Relaxed structures: I4/mmm In(001) on Fd-3m YRh2(100)

5 cells of In(001) on 2 of YRh2(100), with [2-10] along [001]; the film is strained by +1.2% and +1.2% in the plane and −2.3% along its normal. The learned potential PET-MAD placed the film on the substrate, for up to three pairs of terminations. DFT then relaxed up to 6 Å on each side of the interface, with the rest of the substrate held and the rest of the film rigid, and the same atoms of each slab alone.

The interface (In25Rh28Y14), relaxed in r2SCAN+rVV10:
67
Lattice="5.2905 5.2905 0 -5.2905 5.2905 0 0 0 36" pbc="T T F"
Rh -2.639 6.203 6.57
Rh 2.652 6.203 6.57
Y 0 5.227 7.104
Y 0 10.517 7.104
Rh -1.346 2.609 8.077
Rh 1.347 2.609 8.074
Rh -1.346 7.899 8.077
Rh 1.347 7.899 8.074
Y -2.644 5.191 9.036
Y 2.647 5.191 9.036
Rh 0 1.312 9.87
Rh 0.003 3.972 9.89
Rh 0.001 6.603 9.87
Rh 0.003 9.262 9.89
Y -2.646 7.883 10.84
Y 2.645 7.883 10.84
Rh -3.968 5.29 11.787
Rh -1.323 5.29 11.787
Rh 1.323 5.29 11.787
Rh 3.968 5.29 11.787
Y 0 2.645 12.722
Y 0 7.936 12.722
Rh -2.645 3.944 13.636
Rh 2.645 3.943 13.633
Rh -2.645 6.595 13.676
Rh 2.646 6.59 13.661
Y -0.009 5.282 14.57
Y -0.003 10.572 14.577
Rh -1.315 2.63 15.52
Rh 1.321 2.651 15.522
Rh -1.315 7.942 15.54
Rh 1.319 7.919 15.503
Y -2.643 5.279 16.39
Y 2.635 5.254 16.396
Rh 0.04 1.275 17.351
Rh 0.018 3.929 17.418
Rh 0.022 6.567 17.353
Rh 0.077 9.22 17.418
Y 2.648 7.922 18.188
Y -2.669 7.895 18.258
In 4.053 5.222 19.363
In -1.262 5.254 19.421
Rh 1.455 5.313 19.406
Rh -3.89 5.438 19.659
In 0.132 7.923 19.941
In 0.117 2.656 19.973
In 2.679 7.09 21.369
In -2.559 6.71 21.699
In 1.983 4.238 22.003
In -5.14 5.156 22.227
In -1.104 3.971 22.762
In 0.099 7.262 22.992
In 0.076 1.9 25.056
In 1.134 5.074 25.056
In -2.041 6.132 25.056
In 2.192 8.249 25.056
In -0.983 9.307 25.056
In 2.19 2.951 27.358
In -0.984 4.009 27.358
In -4.158 5.067 27.358
In 3.248 6.125 27.358
In 0.074 7.183 27.358
In 0.074 1.895 29.683
In 1.132 5.069 29.683
In -2.042 6.128 29.683
In 2.19 8.244 29.683
In -0.984 9.302 29.683

The strained slab of I4/mmm In(001) alone (In25), relaxed in r2SCAN+rVV10:
25
Lattice="5.2905 5.2905 0 -5.2905 5.2905 0 0 0 22.4" pbc="T T F"
In -0.039 1.903 6.411
In 1.019 5.077 6.411
In -2.155 6.135 6.411
In 2.077 8.252 6.411
In -1.097 9.31 6.411
In 2.077 2.961 8.815
In -1.097 4.019 8.815
In -4.271 5.077 8.815
In 3.135 6.136 8.815
In -0.039 7.194 8.815
In -0.037 1.904 11.2
In 1.021 5.078 11.2
In -2.153 6.137 11.2
In 2.079 8.253 11.2
In -1.095 9.311 11.2
In 2.077 2.955 13.502
In -1.097 4.013 13.502
In -4.271 5.071 13.502
In 3.136 6.129 13.502
In -0.039 7.187 13.502
In -0.039 1.899 15.827
In 1.019 5.074 15.827
In -2.155 6.132 15.827
In 2.078 8.248 15.827
In -1.097 9.306 15.827

The interface (In25Rh28Y14), relaxed in r2SCAN+rVV10:
67
Lattice="5.2905 5.2905 0 -5.2905 5.2905 0 0 0 38.4" pbc="T T F"
Y 0.003 2.637 7.681
Y 0.003 7.928 7.681
Rh -2.641 4.029 8.469
Rh 2.649 4.029 8.469
Rh -2.644 6.537 8.475
Rh 2.646 6.537 8.475
Y -0.004 5.283 9.542
Y -0.004 10.573 9.542
Rh -1.339 2.642 10.264
Rh 1.324 2.642 10.253
Rh -1.339 7.932 10.264
Rh 1.324 7.932 10.253
Y -2.646 5.291 11.292
Y 2.644 5.291 11.292
Rh 0.001 1.329 12.174
Rh 0.001 3.951 12.177
Rh 0.001 6.619 12.174
Rh 0.001 9.241 12.177
Y -2.645 2.645 13.125
Y 2.645 2.645 13.125
Rh -3.968 5.29 14.06
Rh -1.323 5.29 14.06
Rh 1.323 5.29 14.06
Rh 3.968 5.29 14.06
Y -0.003 2.662 14.998
Y 0.002 7.912 14.997
Rh -2.698 3.965 15.929
Rh 2.675 3.967 15.901
Rh -2.611 6.591 15.918
Rh 2.623 6.596 15.939
Y 0.014 10.561 16.829
Y -0.008 5.309 16.929
Rh 1.336 2.643 17.699
Rh -1.315 2.686 17.739
Rh -1.313 7.924 17.805
Rh 1.313 7.903 17.876
Y -2.683 5.228 18.749
Y 2.692 5.261 18.679
Rh 0.024 1.296 19.486
Rh 0.091 3.952 19.612
Rh -0.018 9.283 19.704
Rh -0.132 6.631 19.846
In 2.535 2.622 20.307
In -2.432 2.516 20.364
In -1.415 4.99 21.732
In 1.609 5.236 21.699
In -4.728 5.707 21.892
In -0.18 8.055 22.166
In 0.245 3.044 23.602
In 2.446 8.101 23.678
In 3.509 4.724 23.981
In -2.481 6.589 23.988
In 1.398 3.459 26.357
In -1.776 4.517 26.357
In -4.95 5.575 26.357
In 2.456 6.633 26.357
In -0.718 7.691 26.357
In -0.72 2.393 28.66
In 3.513 4.509 28.66
In 0.339 5.567 28.66
In -2.836 6.626 28.66
In 1.397 8.742 28.66
In 1.397 3.454 30.984
In -1.778 4.512 30.984
In -4.952 5.57 30.984
In 2.455 6.628 30.984
In -0.72 7.686 30.984

The interface (In25Rh28Y14), relaxed in r2SCAN+rVV10:
67
Lattice="5.2905 5.2905 0 -5.2905 5.2905 0 0 0 35.84" pbc="T T F"
Rh -2.644 3.994 6.557
Rh 2.646 3.994 6.557
Rh -2.645 6.574 6.557
Rh 2.646 6.574 6.557
Y -0.005 5.292 7.162
Y 5.286 5.292 7.162
Rh -1.298 2.645 8.285
Rh 1.294 2.643 8.279
Rh -1.298 7.936 8.285
Rh 1.294 7.934 8.279
Y -2.646 5.29 9.159
Y 2.644 5.29 9.159
Rh -0.002 1.293 10.116
Rh 0.001 3.995 10.115
Rh -0.002 6.584 10.116
Rh 0.001 9.285 10.115
Y -2.646 2.646 11.031
Y 2.644 2.646 11.031
Rh -3.968 5.29 12.004
Rh -1.323 5.29 12.004
Rh 1.323 5.29 12.004
Rh 3.968 5.29 12.004
Y 0 2.645 12.939
Y 0 7.936 12.939
Rh -2.65 3.961 13.859
Rh 2.65 3.957 13.865
Rh -2.654 6.615 13.864
Rh 2.647 6.618 13.868
Y -5.287 5.288 14.753
Y 0.008 5.29 14.776
Rh 1.299 2.651 15.748
Rh 1.305 7.926 15.745
Rh -1.325 2.662 15.765
Rh -1.32 7.909 15.76
Y -2.642 5.28 16.53
Y 2.662 5.291 16.527
Rh -0.011 1.293 17.595
Rh -0.019 9.283 17.585
Rh 0.022 3.974 17.676
Rh 0.035 6.598 17.658
Y 2.592 2.618 18.348
Y -2.641 2.668 18.377
In -4.282 5.278 19.714
In -1.382 5.291 19.734
In 1.697 5.315 19.651
In -0.126 7.926 20.094
In -0.021 2.684 20.224
In 2.923 3.672 21.938
In 3.274 6.72 22.064
In -3.367 6.241 22.464
In -0.167 5.084 22.641
In 0.943 8.535 22.756
In 0.978 3.095 24.942
In -2.197 4.153 24.942
In 5.21 5.211 24.942
In 2.036 6.269 24.942
In -1.139 7.328 24.942
In -1.14 2.03 27.245
In 3.092 4.146 27.245
In -0.082 5.204 27.245
In -3.256 6.262 27.245
In 0.976 8.378 27.245
In 0.976 3.09 29.57
In -2.198 4.148 29.57
In 2.034 6.265 29.57
In -1.14 7.323 29.57
In -0.082 10.497 29.57
